Relaxed structures from a DFT study of these cases:
- N on O's site with added H near the interface of amorphous Al2O3 on amorphous InGaZn4O7
- N on O's site near the interface of amorphous Al2O3 on amorphous InGaZn4O7

They can include metastable forms and reference structures, such as a clean host or a free molecule. Learned potentials proposed many of the starting structures, and made any amorphous part.

A periodic cell (Al52Ga11HIn11NO154Zn44, charge +3, net moment 1 μB), relaxed in HSE06:
274
Lattice="11 0 0 0 11 0 0 0 25.5228" pbc="T T T"
Al 3.642 1.336 -0.001
Zn 0.576 1.351 0.095
O 5.611 3.969 0.145
Zn 3.62 4.36 0.058
Zn 2.388 6.842 0.15
Al 10.665 4.621 0.323
O 8.544 7.648 0.31
Zn 10.56 7.911 0.431
Zn 5.094 8.647 0.36
Ga 6.687 0.49 0.491
In 7.375 5.733 0.481
O 7.014 9.709 0.601
O 3.202 8.78 0.727
Zn 8.648 2.376 1.336
O 3.01 5.605 1.422
O 6.025 7.167 1.411
O 4.014 1.898 1.653
O 10.461 1.631 1.767
O 7.799 4.113 2.011
O 6.924 1.422 2.081
O 10.79 4.562 2.142
O 0.804 7.62 2.146
In 7.716 8.447 2.164
In 5.76 3.21 2.251
Zn 4.461 6.528 2.377
Zn 1.369 5.761 2.546
Zn 2.354 8.872 2.521
Zn 10.727 10.942 2.65
O 9.54 9.452 2.875
Ga 3.103 0.982 2.977
O 1.719 10.705 2.956
Zn 0.363 2.796 3.128
O 4.903 4.863 3.291
O 8.473 6.897 3.391
In 9.016 4.824 3.601
Zn 10.488 7.806 3.57
O 3.809 7.953 3.572
O 6.981 9.682 3.667
O 4.429 0.044 3.825
Zn 6.377 0.657 3.81
O 2.215 2.441 3.785
O 5.561 2.514 4.402
O 2.039 5.46 4.426
Zn 5.263 9.021 4.401
Ga 8.733 10.115 4.543
In 3.504 3.856 4.6
O 10.366 0.239 4.694
O 10.249 3.367 4.69
Zn 5.787 5.713 4.814
O 1.023 8.499 4.888
Zn 1.172 10.458 4.94
Zn 2.661 7.325 5.033
O 10.183 6.284 5.069
O 7.595 4.953 5.188
O 7.76 0.503 5.387
Ga 8.174 6.977 5.399
O 6.33 7.416 5.455
Zn 4.373 0.663 5.662
In 0.478 4.797 5.724
O 9.048 8.7 5.69
Zn 9.494 1.633 5.846
O 4.716 4.593 6.103
O 2.495 0.177 6.194
In 6.566 3.28 6.174
O 5.083 9.81 6.208
In 10.834 7.897 6.476
O 1.829 3.541 6.691
O 3.354 7.739 6.791
Zn 6.686 10.812 6.887
Zn 1.599 1.612 7.013
O 5.468 1.519 7.09
O 8.306 2.532 7.233
Zn 5.528 8.084 7.17
Zn 3.278 9.644 7.256
O 0.716 6.185 7.42
O 10.773 1.353 7.522
N 8.65 6.927 7.466
O 0.673 9.198 7.868
Zn 4.668 5.035 7.975
O 8.829 5.714 7.988
Zn 2.529 6.788 8.203
O 6.326 4.065 8.313
O 6.759 9.566 8.386
Zn 9.815 2.705 8.524
Ga 1.912 3.823 8.531
Zn 4.242 1.25 8.612
O 5.471 6.74 8.566
H 1.077 8.691 8.613
Zn 0.053 10.862 8.695
Zn 6.973 2.308 8.768
O 2.519 2.128 8.931
Zn 10.558 5.8 8.978
O 3.891 10.357 8.959
O 3.068 5.094 9.134
Zn 7.09 5.603 9.107
In 8.395 8.518 9.071
O 0.207 3.965 9.316
O 2.123 7.888 9.705
O 9.469 10.186 9.674
O 5.706 1.416 9.955
O 8.598 2.189 10.08
Zn 5.697 10.23 10.057
O 7.522 7.07 10.348
O 10.393 7.111 10.329
O 1.161 10.976 10.287
Zn 5.466 7.313 10.407
In 2.838 9.643 10.689
Ga 8.554 0.414 10.788
In 2.133 1.686 11.033
Ga 1.065 7.296 11.084
O 4.718 8.847 11.248
Zn 3.454 5.074 11.306
O 7.16 10.437 11.336
Ga 5.354 2.432 11.434
O 6.556 3.884 11.375
Zn 0.338 4.378 11.408
O 3.675 3.165 11.49
Ga 8.311 3.446 11.457
Zn 10.764 10.004 11.452
O 9.469 4.832 11.662
O 3.485 0.319 11.83
Zn 8.894 7.008 11.761
O 4.929 6.153 11.945
O 1.658 5.751 11.957
O 9.788 0.512 12.112
O 1.194 8.831 12.052
O 0.699 2.666 12.157
O 9.387 8.722 12.616
Zn 6.402 5.297 12.842
O 8.393 2.508 13.043
Zn 4.717 7.868 13.016
Zn 7.715 9.652 13.027
O 5.593 1.604 13.156
Ga 10.195 1.965 13.199
Al 4.092 0.503 13.448
O 8.008 6.251 13.549
Zn 10.986 8.586 13.706
Zn 9.655 5.279 13.757
O 2.973 7.519 13.865
Al 1.969 6.069 14.069
O 6.371 8.354 14.076
Ga 7.006 2.338 14.245
Zn 1.568 2.666 14.188
Zn 4.278 3.243 14.153
O 2.692 4.425 14.199
O 0.167 6.649 14.152
O 3.174 1.641 14.305
O 4.214 9.949 14.348
O 0.228 1.193 14.421
O 10.468 3.694 14.357
O 6.162 4.048 14.357
O 7.185 10.698 14.612
O 1.214 9.595 14.859
Al 7.578 7.322 14.961
Al 2.833 8.888 14.965
Al 5.788 9.773 15.269
Al 0.346 10.966 15.593
O 7.762 1.872 15.846
O 9.104 7.786 15.796
O 1.715 5.988 15.932
Al 8.097 0.163 16.035
O 4.287 5.687 15.99
Al 0.081 6.731 16.012
O 9.678 10.396 15.962
Al 10.718 3.761 16.098
Al 2.892 4.464 16.147
Al 5.855 4.781 16.087
O 1.455 3.245 16.24
O 4.58 3.237 16.183
O 6.766 6.384 16.173
O 10.048 5.394 16.529
O 5.318 0.15 16.566
O 3.166 8.373 16.6
O 6.437 8.908 16.679
O 7.355 4.161 17
Al 9.711 8.945 16.988
O 0.866 0.536 17.082
Al 4.824 1.774 17.146
O 0.309 8.172 17.072
O 9.816 2.881 17.252
Al 3.521 6.496 17.427
Al 1.595 1.991 17.534
Al 7.929 2.54 17.576
Al 8.553 5.322 17.556
O 7.717 0.006 17.769
Al 6.422 7.447 17.773
Al 1.896 8.628 17.847
O 3.26 1.52 17.942
O 3.019 4.744 17.91
Al 6.072 10.239 17.991
O 6.145 2.334 18.239
O 5.042 6.511 18.409
O 7.79 6.591 18.524
O 2.418 7.182 18.634
O 9.464 9.426 18.674
O 2.199 10.025 18.838
O 1.075 2.943 18.915
O 5.93 8.794 19.04
O 8.779 1.897 19.113
Al 10.19 3.061 19.116
O 9.169 4.569 19.108
O 5.069 0.115 19.33
Al 8.93 0.135 19.265
Al 3.308 0.327 19.253
Al 2.485 4.182 19.462
Al 5.715 3.109 19.744
O 3.911 3.12 20.088
O 6.447 4.699 20.068
O 1.131 5.274 20.078
Al 8.174 5.626 20.146
Al 5.188 5.94 20.077
O 0.713 8.399 20.146
Al 9.988 8.515 20.076
O 10.663 0.233 20.271
Al 2.013 6.946 20.332
Al 1.173 10.132 20.424
O 9.284 7.02 20.459
O 3.567 5.594 20.633
Al 5.012 8.661 20.551
O 7.741 10.793 20.576
O 2.432 0.422 20.795
Al 6.092 0.348 20.865
O 10.537 3.003 20.958
O 3.287 8.35 20.96
O 5.853 2.063 21.157
O 5.844 7.184 21.174
Al 0.58 4.332 21.426
Al 10.747 1.398 21.684
O 9.512 9.18 21.671
O 5.29 9.983 21.662
Al 4.184 2.627 21.832
O 8.394 5.531 22.01
O 2.198 3.749 22.067
O 1.821 6.628 22.129
Al 9.014 7.286 22.19
Al 8.385 10.462 22.251
O 0.941 10.071 22.368
O 9.242 1.089 22.542
Al 3.282 5.354 22.494
Al 2.341 0.313 22.588
Al 2.952 8.089 22.717
O 3.937 1.153 22.8
O 4.684 4.073 22.787
O 6.831 0.319 22.996
O 1.058 1.612 22.979
O 10.808 4.8 22.966
Al 5.949 7.251 23.043
O 7.639 7.894 23.056
O 4.189 6.86 23.151
Al 8.98 4.558 23.306
O 10.41 7.484 23.287
O 7.565 3.367 23.362
Al 10.604 9.302 23.373
Al 5.073 10.561 23.383
Al 7.899 1.649 23.526
O 3.259 9.845 23.484
Al 0.79 6.362 23.625
Al 1.655 3.292 23.786
Al 6.037 4.189 23.898
O 8.947 9.908 23.932
O 2.31 5.124 24.103
O 6.477 5.861 24.098
O 5.769 8.867 24.095
O 1.896 7.891 24.173
Al 7.712 8.833 24.6
O 3.03 2.748 24.771
Al 2.115 9.562 24.988
O 5.078 0.399 25.09
O 0.415 3.211 25.12
O 9.057 4.746 25.091
O 0.292 9.552 25.093
O 8.03 1.484 25.251
O 0.367 6.164 25.421
O 2.2 0.31 25.513

A periodic cell (Al52Ga11HIn11NO154Zn44, charge +2), relaxed in HSE06:
274
Lattice="11 0 0 0 11 0 0 0 25.5228" pbc="T T T"
Al 3.636 1.347 0.001
Zn 0.572 1.375 0.103
O 5.595 3.979 0.149
Zn 3.596 4.377 0.075
Zn 2.34 6.874 0.197
Al 10.661 4.632 0.335
O 8.531 7.649 0.311
Zn 5.079 8.649 0.36
Ga 6.68 0.496 0.5
In 7.368 5.739 0.502
Zn 10.543 7.929 0.489
O 7.003 9.714 0.593
O 3.186 8.799 0.733
Zn 8.633 2.402 1.341
O 2.983 5.619 1.433
O 5.995 7.175 1.402
O 3.995 1.903 1.653
O 10.45 1.652 1.751
O 7.797 4.136 2.026
O 6.909 1.444 2.076
O 10.786 4.566 2.144
O 0.778 7.638 2.176
In 7.692 8.446 2.171
In 5.75 3.234 2.26
Zn 4.434 6.546 2.394
Zn 2.336 8.886 2.536
Zn 1.34 5.776 2.588
Zn 10.717 10.953 2.62
O 9.518 9.475 2.807
Ga 3.073 0.999 2.984
O 1.695 10.712 2.957
Zn 0.341 2.802 3.14
O 4.897 4.888 3.29
O 8.409 6.911 3.411
In 9.012 4.863 3.643
Zn 10.455 7.853 3.642
O 3.777 7.97 3.584
O 6.939 9.724 3.626
O 4.399 0.065 3.828
Zn 6.331 0.693 3.811
O 2.201 2.462 3.779
O 5.541 2.551 4.386
O 2.058 5.46 4.431
Zn 5.247 9.035 4.401
Ga 8.696 10.165 4.478
O 10.336 0.274 4.645
In 3.512 3.858 4.614
O 10.236 3.349 4.704
Zn 5.794 5.728 4.814
O 10.221 6.232 4.976
O 0.977 8.483 4.968
Zn 1.101 10.434 4.953
Zn 2.623 7.333 5.055
O 7.58 4.962 5.22
O 7.727 0.539 5.356
O 6.305 7.446 5.444
Ga 8.156 7.039 5.459
O 9.081 8.735 5.536
Zn 4.314 0.641 5.675
In 0.49 4.783 5.724
Zn 9.479 1.652 5.831
O 4.714 4.617 6.111
O 2.444 0.163 6.183
In 6.554 3.291 6.186
O 5.05 9.822 6.205
In 10.763 7.83 6.568
O 1.851 3.514 6.678
O 3.368 7.734 6.799
Zn 6.653 10.851 6.86
Zn 1.581 1.605 7.023
O 5.423 1.538 7.06
Zn 5.457 8.091 7.144
O 8.295 2.515 7.24
Zn 3.182 9.633 7.273
O 0.808 6.106 7.425
N 8.847 7.078 7.393
O 10.756 1.325 7.52
O 0.788 9.189 7.858
Zn 4.691 5.039 7.996
O 8.903 5.751 7.986
Zn 2.551 6.77 8.211
O 6.329 4.059 8.313
O 6.74 9.673 8.394
Zn 9.819 2.702 8.515
Ga 1.922 3.83 8.515
O 5.516 6.753 8.538
Zn 4.234 1.24 8.599
H 1.128 8.686 8.633
Zn 0.06 10.824 8.68
Zn 6.974 2.314 8.784
O 2.519 2.127 8.931
Zn 7.203 5.659 8.918
Zn 10.564 5.778 8.948
In 8.343 8.52 8.935
O 3.87 10.354 8.951
O 3.098 5.071 9.158
O 0.232 3.926 9.329
O 2.19 7.847 9.742
O 9.475 10.134 9.659
O 5.691 1.409 9.946
O 8.603 2.166 10.072
Zn 5.711 10.24 10.063
O 7.555 7.107 10.307
O 1.17 10.95 10.278
O 10.485 7.006 10.396
Zn 5.532 7.294 10.397
In 2.861 9.631 10.689
Ga 8.579 0.383 10.765
In 2.126 1.672 11.017
Ga 1.136 7.258 11.119
O 4.752 8.836 11.236
Zn 3.492 5.048 11.289
Ga 5.35 2.394 11.445
O 6.555 3.83 11.413
Zn 0.345 4.377 11.385
Zn 10.771 9.955 11.422
O 7.156 10.488 11.369
O 3.677 3.138 11.521
Ga 8.311 3.409 11.456
O 9.469 4.785 11.675
Zn 8.922 7.023 11.702
O 3.481 0.311 11.843
O 4.957 6.142 11.934
O 1.706 5.715 12.012
O 9.832 0.5 12.073
O 1.222 8.818 12.061
O 0.719 2.666 12.167
O 9.399 8.721 12.615
Zn 6.426 5.278 12.828
O 8.405 2.465 13.047
Zn 4.732 7.854 12.995
Zn 7.725 9.649 13.019
O 5.583 1.588 13.184
Ga 10.212 1.943 13.178
Al 4.079 0.493 13.463
O 8.02 6.25 13.532
Zn 9.668 5.271 13.719
Zn 0.001 8.578 13.697
O 2.995 7.503 13.865
Al 1.985 6.047 14.045
Zn 4.287 3.219 14.147
O 6.378 8.348 14.076
Ga 7.016 2.325 14.244
Zn 1.572 2.665 14.179
O 2.713 4.407 14.219
O 0.18 6.642 14.153
O 3.166 1.621 14.339
O 0.224 1.19 14.427
O 10.476 3.695 14.357
O 6.178 4.037 14.362
O 4.219 9.937 14.354
O 7.199 10.685 14.621
Al 7.59 7.308 14.944
O 1.225 9.585 14.865
Al 2.843 8.87 14.962
Al 5.796 9.762 15.263
Al 0.357 10.96 15.593
O 9.1 7.788 15.796
O 7.763 1.865 15.855
O 1.736 5.985 15.928
Al 8.106 0.158 16.04
O 4.303 5.683 15.998
Al 0.102 6.72 16.006
O 9.69 10.394 15.972
Al 10.722 3.761 16.093
Al 2.906 4.455 16.144
Al 5.866 4.775 16.079
O 1.457 3.245 16.245
O 4.586 3.233 16.185
O 6.783 6.378 16.17
O 10.061 5.397 16.54
O 5.32 0.148 16.568
O 3.17 8.365 16.603
O 6.417 8.9 16.685
O 7.36 4.16 17.005
Al 9.718 8.937 16.985
O 0.875 0.532 17.084
Al 4.827 1.77 17.144
O 0.315 8.163 17.071
O 9.82 2.884 17.253
Al 3.519 6.493 17.423
Al 1.598 1.991 17.531
Al 7.933 2.541 17.575
Al 8.557 5.327 17.552
Al 6.421 7.441 17.77
Al 1.899 8.625 17.845
O 7.718 10.991 17.773
O 3.263 1.519 17.946
O 3.022 4.74 17.912
Al 6.069 10.232 17.99
O 6.148 2.33 18.241
O 5.039 6.515 18.412
O 7.789 6.589 18.527
O 2.417 7.18 18.636
O 9.471 9.421 18.674
O 2.198 10.02 18.841
O 1.077 2.939 18.918
O 5.936 8.792 19.048
O 8.783 1.891 19.108
Al 10.192 3.061 19.113
O 9.167 4.567 19.109
O 5.067 0.11 19.332
Al 8.928 0.129 19.264
Al 3.307 0.324 19.254
Al 2.482 4.181 19.463
Al 5.712 3.109 19.742
O 3.91 3.121 20.09
O 6.443 4.699 20.067
O 1.128 5.275 20.078
Al 8.172 5.625 20.146
Al 5.185 5.941 20.079
Al 9.988 8.512 20.079
O 0.713 8.399 20.154
O 10.662 0.232 20.274
Al 2.014 6.945 20.335
Al 1.171 10.131 20.428
O 9.284 7.017 20.461
O 3.564 5.596 20.634
Al 5.014 8.661 20.555
O 7.74 10.796 20.577
O 2.429 0.418 20.797
Al 6.091 0.348 20.867
O 10.535 3.004 20.955
O 3.288 8.35 20.964
O 5.852 2.065 21.155
O 5.844 7.182 21.177
Al 0.574 4.337 21.427
Al 10.743 1.401 21.685
O 9.504 9.181 21.669
O 5.288 9.984 21.664
Al 4.186 2.631 21.834
O 8.385 5.534 22.011
O 2.193 3.755 22.064
O 1.818 6.632 22.131
Al 9.009 7.289 22.191
Al 8.384 10.464 22.253
O 0.932 10.077 22.375
O 9.238 1.094 22.544
Al 3.276 5.356 22.498
Al 2.336 0.319 22.593
Al 2.953 8.088 22.723
O 3.933 1.157 22.796
O 4.682 4.077 22.787
O 6.828 0.322 22.995
O 1.055 1.62 22.973
O 10.798 4.807 22.964
Al 5.947 7.251 23.049
O 7.634 7.9 23.057
O 4.188 6.857 23.15
Al 8.97 4.567 23.315
O 10.408 7.486 23.279
O 7.556 3.371 23.366
Al 10.6 9.299 23.385
Al 5.069 10.562 23.387
Al 7.894 1.653 23.531
O 3.254 9.848 23.482
Al 0.788 6.368 23.634
Al 1.653 3.303 23.787
Al 6.029 4.196 23.91
O 8.943 9.91 23.932
O 2.297 5.128 24.101
O 6.481 5.864 24.104
O 5.758 8.868 24.092
O 1.897 7.893 24.177
Al 7.707 8.835 24.606
O 3.032 2.761 24.767
Al 2.106 9.57 24.987
O 5.071 0.407 25.088
O 0.414 3.228 25.115
O 9.052 4.749 25.098
O 0.285 9.546 25.1
O 8.024 1.489 25.255
O 0.351 6.182 25.427
O 2.187 0.325 25.489

A periodic cell (Al52Ga11HIn11NO154Zn44, charge +1, net moment 1 μB), relaxed in HSE06:
274
Lattice="11 0 0 0 11 0 0 0 25.5228" pbc="T T T"
Al 3.596 1.337 0.016
Zn 3.531 4.387 0.036
Zn 0.537 1.333 0.165
O 5.484 3.902 0.166
O 8.532 7.755 0.157
Al 10.665 4.579 0.324
Zn 2.196 6.966 0.388
Zn 10.484 7.896 0.396
Zn 5.064 8.618 0.355
Ga 6.624 0.49 0.47
O 6.979 9.722 0.567
In 7.536 5.817 0.651
O 3.179 8.829 0.77
Zn 8.598 2.291 1.384
O 2.95 5.587 1.445
O 5.971 7.193 1.419
O 3.935 1.862 1.674
O 10.419 1.546 1.809
O 7.719 3.952 2.042
O 6.839 1.37 2.071
O 10.822 4.467 2.116
O 0.857 7.584 2.086
In 7.723 8.444 2.101
In 5.656 3.18 2.259
Zn 4.434 6.486 2.371
O 8.591 6.565 2.517
Zn 1.324 5.683 2.616
Zn 2.36 8.88 2.611
Zn 10.736 10.881 2.757
O 9.528 9.357 2.922
Ga 3.064 0.959 3.04
O 1.694 10.679 3.034
Zn 0.339 2.776 3.147
O 4.807 4.834 3.358
Zn 10.503 7.714 3.531
In 8.957 4.79 3.557
O 3.78 7.878 3.629
O 6.963 9.584 3.647
Zn 6.358 0.579 3.775
O 2.175 2.438 3.803
O 4.422 10.959 3.769
O 5.43 2.419 4.386
Zn 5.197 9.034 4.374
O 1.826 5.452 4.513
Ga 8.68 10.027 4.569
O 10.183 3.328 4.667
In 3.302 3.926 4.72
O 10.338 0.143 4.752
Zn 5.739 5.761 4.792
O 0.938 8.413 4.827
O 9.925 6.298 4.943
Zn 2.554 7.27 5.082
O 7.544 4.958 5.172
Zn 1.118 10.366 5.159
O 7.741 0.478 5.32
O 6.42 7.36 5.534
Zn 4.412 0.679 5.621
Zn 9.534 1.617 5.788
Ga 8.208 6.825 5.787
O 8.959 8.657 5.759
In 0.173 4.797 5.942
In 6.396 3.274 6.05
O 2.557 0.333 6.124
O 4.671 4.623 6.123
O 5.122 9.854 6.169
In 10.799 8.038 6.585
O 1.846 3.633 6.689
O 3.374 7.789 6.764
Zn 6.709 10.834 6.86
Zn 1.591 1.7 6.971
O 8.192 2.575 6.976
O 5.522 1.56 7.097
H 8.651 3.456 7.13
Zn 5.396 8.169 7.108
Zn 2.98 9.683 7.301
O 0.799 6.356 7.371
O 0.913 9.552 7.394
O 10.766 1.456 7.541
O 9.765 4.47 7.588
N 8.818 7.017 7.677
Zn 4.831 5.168 7.987
O 6.547 4.254 8.208
Zn 2.512 6.903 8.216
O 6.875 9.754 8.437
Ga 2.116 3.881 8.527
O 5.6 6.888 8.519
Zn 4.292 1.203 8.568
Zn 7.39 5.93 8.643
Zn 0.193 10.836 8.589
Zn 10.18 2.881 8.687
Zn 6.991 2.475 8.759
Zn 10.499 5.788 8.81
O 2.627 2.145 8.891
O 3.937 10.329 8.909
O 3.254 5.162 9.115
In 8.416 8.619 9.141
O 0.585 4.04 9.55
O 9.614 10.218 9.644
O 5.762 1.481 9.923
O 2.467 7.746 9.897
O 8.68 2.27 9.986
Zn 5.779 10.289 10.056
O 1.259 10.998 10.231
O 10.533 6.994 10.298
O 7.605 7.117 10.354
Zn 5.572 7.332 10.395
Ga 8.672 0.485 10.706
In 2.927 9.65 10.659
In 2.173 1.736 10.98
Ga 1.171 7.274 11.071
Zn 3.523 5.137 11.224
O 4.856 8.915 11.252
O 7.289 10.512 11.302
Ga 5.38 2.443 11.428
Ga 8.357 3.474 11.423
O 6.597 3.867 11.398
Zn 10.858 10.041 11.386
O 3.716 3.209 11.504
Zn 0.45 4.429 11.478
O 9.536 4.825 11.697
Zn 9.001 6.995 11.708
O 3.524 0.356 11.814
O 4.991 6.19 11.93
O 9.909 0.579 12.027
O 1.23 8.842 12.017
O 1.76 5.785 12.073
O 0.794 2.682 12.222
O 9.438 8.727 12.581
Zn 6.454 5.314 12.808
O 8.434 2.492 13.003
Zn 4.758 7.896 12.982
Zn 7.77 9.667 12.986
O 5.625 1.61 13.154
Ga 10.249 1.994 13.183
Al 4.122 0.514 13.436
O 8.041 6.263 13.546
Zn 0.046 8.596 13.657
Zn 9.69 5.303 13.75
O 3.032 7.536 13.874
Al 2.026 6.073 14.03
Zn 4.312 3.251 14.124
O 6.409 8.37 14.068
Ga 7.052 2.358 14.213
Zn 1.618 2.652 14.183
O 2.736 4.42 14.231
O 0.207 6.669 14.166
O 3.221 1.633 14.336
O 6.199 4.061 14.345
O 4.249 9.962 14.34
O 0.227 1.211 14.445
O 10.476 3.712 14.363
O 7.232 10.693 14.599
O 1.252 9.61 14.848
Al 7.6 7.325 14.946
Al 2.872 8.9 14.965
Al 5.826 9.777 15.249
Al 0.375 10.969 15.593
O 7.788 1.882 15.83
O 9.1 7.8 15.804
O 1.771 6.002 15.934
Al 8.128 0.174 16.022
O 4.322 5.692 16.004
Al 0.14 6.731 16.009
O 9.709 10.404 15.967
Al 10.745 3.773 16.091
Al 2.93 4.461 16.143
Al 5.885 4.787 16.07
O 4.61 3.247 16.174
O 1.477 3.252 16.238
O 6.791 6.392 16.17
O 10.089 5.413 16.543
O 5.346 0.162 16.553
O 3.186 8.387 16.605
O 6.418 8.908 16.681
O 7.386 4.174 16.984
Al 9.729 8.945 16.978
O 0.894 0.541 17.083
Al 4.845 1.78 17.129
O 0.332 8.18 17.062
O 9.838 2.895 17.243
Al 3.528 6.491 17.425
Al 1.617 2.002 17.531
Al 8.573 5.345 17.548
Al 7.952 2.556 17.558
Al 6.425 7.45 17.772
Al 1.915 8.63 17.846
O 7.735 10.996 17.752
O 3.282 1.525 17.933
O 3.037 4.735 17.918
Al 6.081 10.241 17.985
O 6.168 2.343 18.222
O 5.046 6.52 18.417
O 7.797 6.599 18.527
O 2.429 7.181 18.634
O 9.476 9.418 18.666
O 2.216 10.024 18.833
O 1.091 2.948 18.913
O 5.94 8.8 19.048
O 8.794 1.896 19.087
Al 10.203 3.069 19.102
O 9.17 4.572 19.098
Al 8.938 0.133 19.248
Al 3.322 0.332 19.248
O 5.084 0.131 19.318
Al 2.5 4.191 19.484
Al 5.73 3.101 19.733
O 3.933 3.112 20.093
O 6.454 4.693 20.052
O 1.127 5.288 20.072
Al 8.173 5.623 20.148
Al 5.187 5.927 20.079
O 0.723 8.402 20.129
Al 9.996 8.5 20.065
O 10.661 0.242 20.254
Al 2.022 6.95 20.339
Al 1.171 10.137 20.416
O 9.307 7 20.459
O 3.563 5.574 20.627
Al 5.023 8.638 20.561
O 7.742 10.797 20.551
O 2.431 0.417 20.779
Al 6.095 0.344 20.871
O 10.533 3.017 20.933
O 3.298 8.325 20.975
O 5.883 2.067 21.15
O 5.846 7.158 21.176
Al 0.563 4.351 21.423
O 9.514 9.183 21.642
O 5.278 9.98 21.647
Al 10.732 1.417 21.663
Al 4.226 2.63 21.842
O 2.184 3.749 22.035
O 8.366 5.541 22.017
O 1.825 6.628 22.136
Al 9.013 7.289 22.187
Al 8.393 10.477 22.22
O 0.933 10.069 22.347
O 9.217 1.123 22.509
Al 3.273 5.327 22.504
Al 2.33 0.312 22.573
Al 2.967 8.056 22.747
O 3.938 1.14 22.76
O 4.697 4.075 22.811
O 1.049 1.611 22.927
O 6.818 0.317 22.971
O 10.774 4.8 22.958
O 7.617 7.932 22.995
O 4.204 6.815 23.149
Al 5.963 7.211 23.072
Al 8.937 4.579 23.339
O 10.425 7.483 23.263
O 7.534 3.377 23.395
Al 10.6 9.301 23.357
Al 5.045 10.555 23.371
Al 7.878 1.657 23.525
O 3.239 9.835 23.475
Al 0.811 6.348 23.65
Al 1.626 3.262 23.762
O 8.947 9.94 23.884
Al 6.018 4.214 23.999
O 2.261 5.082 24.078
O 5.738 8.861 24.077
O 6.524 5.873 24.201
O 1.93 7.85 24.218
Al 7.679 8.885 24.541
O 2.994 2.728 24.749
Al 2.102 9.557 24.994
O 5.026 0.405 25.061
O 0.377 3.162 25.091
O 9.053 4.734 25.119
O 0.281 9.523 25.067
O 7.998 1.459 25.246
O 0.322 6.144 25.413
O 2.155 0.308 25.486
